Relaxed structures from a DFT study of these cases:
- solid Hf(C8H14NO2)2(OtBu)2 (C8H14NO2 has SMILES CC1(C)COC(C(C)(C)[O-])=N1); molecular crystal, 4 formula units per primitive cell
- gaseous Hf(C8H14NO2)2(OtBu)2 (C8H14NO2 has SMILES CC1(C)COC(C(C)(C)[O-])=N1); 4 formula units per primitive cell

They can include metastable forms, forms that only their symmetry keeps from distorting, and reference structures, such as a clean host or a free molecule. Many lattices were held, and may come from another functional.

The crystal (HfC24H46N2O6), relaxed in rev-vdW-DF2 with the lattice free:
{"group": "P2_1/c", "cell": {"a": 10.261, "b": 18.733, "c": 16.236, "beta": 111.94}, "sites": [["C", "4e", 0.0026, 0.5141, 0.6397], ["C", "4e", 0.0092, 0.6254, 0.9143], ["C", "4e", 0.0102, 0.6995, 0.8775], ["C", "4e", 0.0177, 0.6305, 0.0106], ["C", "4e", 0.0183, 0.6353, 0.578], ["C", "4e", 0.0609, 0.2046, 0.2125], ["C", "4e", 0.0636, 0.1985, 0.3069], ["C", "4e", 0.0768, 0.0836, 0.897], ["C", "4e", 0.0883, 0.6917, 0.3586], ["C", "4e", 0.1358, 0.5832, 0.9101], ["C", "4e", 0.1721, 0.1563, 0.1998], ["C", "4e", 0.211, 0.0682, 0.9778], ["C", "4e", 0.2796, 0.5685, 0.2134], ["C", "4e", 0.3481, 0.2417, 0.5704], ["C", "4e", 0.3836, 0.6636, 0.5735], ["C", "4e", 0.3915, 0.5317, 0.2927], ["C", "4e", 0.4015, 0.1094, 0.5746], ["C", "4e", 0.4027, 0.5687, 0.3793], ["C", "4e", 0.4062, 0.698, 0.8372], ["C", "4e", 0.4353, 0.1798, 0.6256], ["C", "4e", 0.4533, 0.7074, 0.1045], ["C", "4e", 0.4654, 0.0332, 0.2169], ["C", "4e", 0.491, 0.7059, 0.7288], ["C", "4e", 0.492, 0.7155, 0.6365], ["H", "4e", 0.015, 0.7342, 0.1836], ["H", "4e", 0.018, 0.5761, 0.0364], ["H", "4e", 0.0275, 0.015, 0.0884], ["H", "4e", 0.0389, 0.1848, 0.9505], ["H", "4e", 0.0404, 0.1432, 0.32], ["H", "4e", 0.0558, 0.6109, 0.5291], ["H", "4e", 0.0621, 0.5204, 0.3357], ["H", "4e", 0.0739, 0.1593, 0.4866], ["H", "4e", 0.096, 0.6445, 0.4003], ["H", "4e", 0.1018, 0.5256, 0.6956], ["H", "4e", 0.1105, 0.6495, 0.6375], ["H", "4e", 0.1137, 0.6582, 0.0535], ["H", "4e", 0.128, 0.5796, 0.8407], ["H", "4e", 0.1322, 0.5289, 0.9351], ["H", "4e", 0.1611, 0.1011, 0.2195], ["H", "4e", 0.1638, 0.1563, 0.1302], ["H", "4e", 0.1681, 0.2137, 0.3549], ["H", "4e", 0.1699, 0.6894, 0.3298], ["H", "4e", 0.1759, 0.5633, 0.2186], ["H", "4e", 0.1872, 0.0449, 0.0329], ["H", "4e", 0.2358, 0.2326, 0.556], ["H", "4e", 0.2364, 0.6082, 0.9512], ["H", "4e", 0.2704, 0.118, 0.0008], ["H", "4e", 0.2725, 0.5428, 0.1508], ["H", "4e", 0.2763, 0.6758, 0.5691], ["H", "4e", 0.2768, 0.1762, 0.2417], ["H", "4e", 0.2783, 0.0308, 0.9594], ["H", "4e", 0.2923, 0.0939, 0.5621], ["H", "4e", 0.3001, 0.5682, 0.3863], ["H", "4e", 0.3037, 0.6257, 0.211], ["H", "4e", 0.339, 0.6503, 0.8277], ["H", "4e", 0.348, 0.6932, 0.1022], ["H", "4e", 0.3635, 0.2481, 0.507], ["H", "4e", 0.3758, 0.7384, 0.8758], ["H", "4e", 0.378, 0.2079, 0.1079], ["H", "4e", 0.3865, 0.0041, 0.1617], ["H", "4e", 0.3885, 0.6691, 0.5072], ["H", "4e", 0.4112, 0.6083, 0.5962], ["H", "4e", 0.4149, 0.1148, 0.5106], ["H", "4e", 0.4287, 0.0885, 0.2165], ["H", "4e", 0.4368, 0.6246, 0.3801], ["H", "4e", 0.4536, 0.7029, 0.037], ["H", "4e", 0.4699, 0.1692, 0.3523], ["H", "4e", 0.4711, 0.0665, 0.6129], ["H", "4e", 0.473, 0.008, 0.2798], ["H", "4e", 0.4795, 0.5413, 0.4371], ["Hf", "4e", 0.2409, 0.1276, 0.7661], ["N", "4e", 0.0899, 0.2209, 0.6933], ["N", "4e", 0.4063, 0.1756, 0.709], ["O", "4e", 0.1137, 0.1152, 0.8297], ["O", "4e", 0.1169, 0.0932, 0.6405], ["O", "4e", 0.1175, 0.7452, 0.9168], ["O", "4e", 0.3515, 0.0403, 0.7959], ["O", "4e", 0.3723, 0.1977, 0.8585], ["O", "4e", 0.3802, 0.7279, 0.7487]]}

A free molecule (24 C, 46 H, 1 Hf, 2 N and 6 O atoms), relaxed in rev-vdW-DF2:
79
pbc="F F F"
H -1.853 -3.102 -0.333
H -1.287 -4.359 -1.488
H -2.402 -3.063 -2.033
H 0.339 -3.656 -3.379
H -0.805 -2.362 -3.861
H 0.889 -1.956 -3.48
H -0.092 3.377 1.183
H 1.444 4.271 1.461
H 0.69 3.326 2.788
H 2.769 1.96 3.14
H 3.609 2.897 1.862
H 3.546 1.111 1.779
H -1.265 0.447 3.705
H -2.897 0.019 4.313
H -2.71 0.912 2.773
H -1.459 -3.218 2.939
H -2.247 -2.509 4.379
H -0.611 -1.972 3.905
H -3.505 -2.572 1.58
H -3.982 -0.858 1.45
H -4.28 -1.754 2.969
H -1.875 4.12 -0.248
H -3.052 4.18 -1.59
H -1.407 3.546 -1.871
H -2.414 1.367 -2.78
H -4.076 1.956 -2.467
H -3.507 0.413 -1.755
H -4.674 2.829 -0.092
H -3.427 2.749 1.188
H -4.148 1.246 0.548
H 4.459 -2.064 0.866
H 3.74 -1.878 -0.761
H 3.51 -0.603 0.464
H 2.035 -1.129 2.552
H 2.977 -2.629 2.853
H 1.2 -2.699 2.643
H 0.121 0.598 -3.326
H 1.04 1.73 -4.374
H -0.056 2.356 -3.108
H 3.683 0.474 -2.01
H 3.198 0.579 -3.73
H 2.357 -0.548 -2.624
H 3.228 -4.275 0.075
H 1.77 -4.506 1.11
H 3.477 2.987 -2.671
H 1.849 3.747 -2.503
O 1.398 -3.857 -0.83
O 2.697 3.046 -0.738
O -0.738 -1.03 -1.543
O 0.863 0.948 1.566
O -1.347 -1.011 1.508
O -1.606 1.464 -0.239
C 0.767 -2.659 -0.812
C 1.887 2.113 -0.182
N 1.152 -1.799 0.063
N 1.311 1.279 -0.974
C -1.553 -3.297 -1.373
C 0.046 -2.609 -3.209
C 0.876 3.359 1.704
C 2.985 2.013 2.063
C -2.275 0.126 3.409
C -1.592 -2.291 3.521
C -3.577 -1.621 2.131
C -2.233 3.593 -1.146
C -3.21 1.438 -2.024
C -3.808 2.257 0.28
C 3.584 -1.689 0.313
C 2.121 -2.199 2.309
C 0.658 1.558 -3.355
C 2.826 0.443 -2.702
C 2.254 -3.858 0.361
C 2.495 2.912 -2.185
C -0.381 -2.368 -1.752
C 1.645 2.081 1.311
C -2.191 -1.194 2.632
C -2.702 2.178 -0.78
C 2.306 -2.374 0.805
C 1.808 1.534 -2.354
Hf -0.363 0.029 0.185
